Relaxed surfaces of SbBMn3 (Pm-3m)

Miller indices refer to the conventional cell with roughly a = 4.2 Å. A slab's termination, or an adsorbate's site, needn't be the most stable one. Unless it was free, the lattice is the bulk crystal's, which may come from another functional.

A (100) slab (3 B, 9 Mn and 3 Sb atoms, net moment 32.9 μB), relaxed in r2SCAN with the first 5 atoms held:
15
Lattice="4.2002 0 0 0 4.2002 0 0 0 24.7806" pbc="T T F"
Mn 2.1 0 11.34
Mn 0 2.1 11.34
B 2.1 2.1 11.34
Sb 0 0 13.44
Mn 2.1 2.1 13.44
B 2.1 2.1 6.994
Mn 2.1 0 7.22
Mn 0 2.1 7.22
Sb 0 0 9.207
Mn 2.1 2.1 9.24
B 2.1 2.1 15.528
Mn 2.1 0 15.612
Mn 0 2.1 15.612
Mn 2.1 2.1 17.612
Sb 0 0 17.71

A (310) slab (16 B, 48 Mn and 16 Sb atoms, net moment 174.4 μB), relaxed in r2SCAN:
80
Lattice="8.4005 0 0 0 13.2823 0 0 0 24.9058" pbc="T T F"
Mn 6.3 4.551 7.312
Mn 2.1 11.05 7.337
B 6.3 2.545 7.652
B 2.1 2.539 7.773
Sb 0.014 9.324 7.88
Sb 4.187 9.324 7.88
Mn 0.011 2.548 7.97
Mn 4.19 2.548 7.97
Mn 6.3 7.367 8.429
Mn 2.1 7.46 8.518
Mn 2.1 0.676 8.607
Mn 6.3 0.704 8.656
Sb 0.011 5.307 8.958
Sb 4.19 5.307 8.958
B 6.3 11.963 9.067
Mn 4.223 11.937 9.154
Mn 8.378 11.937 9.154
B 2.1 11.961 9.151
Mn 2.1 3.38 9.715
Mn 6.3 9.967 9.697
Mn 6.3 3.235 9.831
Mn 2.1 9.979 9.95
B 6.3 7.983 10.422
Sb 0.004 1.278 10.51
Sb 4.197 1.278 10.51
Mn 0 7.979 10.468
B 2.1 7.971 10.508
Mn 4.2 7.979 10.468
Mn 6.3 5.945 10.983
Mn 2.1 5.959 11.058
Mn 2.1 12.554 11.192
Mn 6.3 12.586 11.173
Mn 0.002 4.027 11.683
B 2.1 3.974 11.741
Mn 4.198 4.027 11.683
B 6.3 3.983 11.762
Sb 4.208 10.642 11.85
Sb 8.393 10.642 11.85
Mn 2.1 1.992 12.445
Mn 6.3 8.605 12.417
Mn 6.3 1.993 12.461
Mn 2.1 8.662 12.488
B 2.1 0.001 13.144
Sb 0.008 6.625 13.056
Sb 4.192 6.625 13.056
B 6.3 0.01 13.165
Mn 4.202 13.24 13.222
Mn 8.398 13.24 13.222
Mn 2.1 4.681 13.733
Mn 6.3 4.713 13.714
Mn 6.3 11.308 13.848
Mn 2.1 11.322 13.923
Sb 4.204 2.707 14.396
Sb 8.397 2.707 14.396
Mn 0 9.288 14.438
Mn 4.2 9.288 14.438
B 6.3 9.296 14.398
B 2.1 9.284 14.483
Mn 6.3 7.288 14.956
Mn 2.1 0.749 15.075
Mn 6.3 0.605 15.191
Mn 2.1 7.3 15.209
Mn 0.022 5.33 15.751
B 2.1 5.304 15.839
Mn 4.178 5.33 15.751
B 6.3 5.306 15.755
Sb 4.211 11.96 15.948
Sb 8.39 11.96 15.948
Mn 2.1 3.281 16.25
Mn 6.3 3.308 16.299
Mn 6.3 9.807 16.387
Mn 2.1 9.9 16.477
Mn 4.211 1.436 16.936
Mn 8.39 1.436 16.936
Sb 4.214 7.943 17.026
Sb 8.387 7.943 17.026
B 6.3 1.445 17.133
B 2.1 1.44 17.254
Mn 6.3 6.217 17.569
Mn 2.1 12.716 17.594

A (100) slab (12 B, 36 Mn and 12 Sb atoms, net moment 130.7 μB), relaxed in r2SCAN:
60
Lattice="5.94 0 0 0 11.88 0 0 0 26.8807" pbc="T T F"
Mn 2.97 0.186 7.247
Mn 0 2.784 7.247
Sb 2.97 3.005 7.229
Sb 0 11.845 7.229
B 2.97 5.972 9.094
B 0 8.878 9.094
Mn 1.499 4.486 9.18
Mn 4.441 4.486 9.18
Mn 1.471 10.364 9.18
Mn 4.469 10.364 9.18
B 0 3.003 9.283
Mn 1.485 7.425 9.286
Mn 4.455 7.425 9.286
B 2.97 11.847 9.283
Mn 1.485 1.485 9.366
Mn 4.455 1.485 9.366
Sb 0 5.921 11.266
Mn 2.97 5.946 11.3
Mn 0 8.904 11.3
Sb 2.97 8.929 11.266
Mn 2.97 0.017 11.386
Mn 0 2.953 11.386
Sb 2.97 2.991 11.407
Sb 0 11.859 11.407
Mn 1.485 4.455 13.44
Mn 4.455 4.455 13.44
B 2.97 5.942 13.395
Mn 1.485 7.425 13.424
Mn 4.455 7.425 13.424
B 0 8.908 13.395
Mn 1.485 10.395 13.44
Mn 4.455 10.395 13.44
B 2.97 0.002 13.485
Mn 1.485 1.485 13.457
Mn 4.455 1.485 13.457
B 0 2.968 13.485
Sb 0 5.919 15.473
Mn 2.97 5.957 15.495
Mn 0 8.893 15.495
Sb 2.97 8.931 15.473
Mn 2.97 0.006 15.58
Mn 0 2.964 15.58
Sb 2.97 2.989 15.615
Sb 0 11.861 15.615
Mn 1.485 7.425 17.515
Mn 4.455 7.425 17.515
Mn 1.485 1.485 17.595
Mn 4.455 1.485 17.595
B 2.97 5.907 17.598
B 0 8.943 17.598
Mn 1.471 4.424 17.7
Mn 4.469 4.424 17.7
Mn 1.499 10.426 17.7
Mn 4.441 10.426 17.7
B 2.97 0.032 17.787
B 0 2.938 17.787
Mn 2.97 6.126 19.633
Mn 0 8.724 19.633
Sb 0 5.905 19.652
Sb 2.97 8.945 19.652
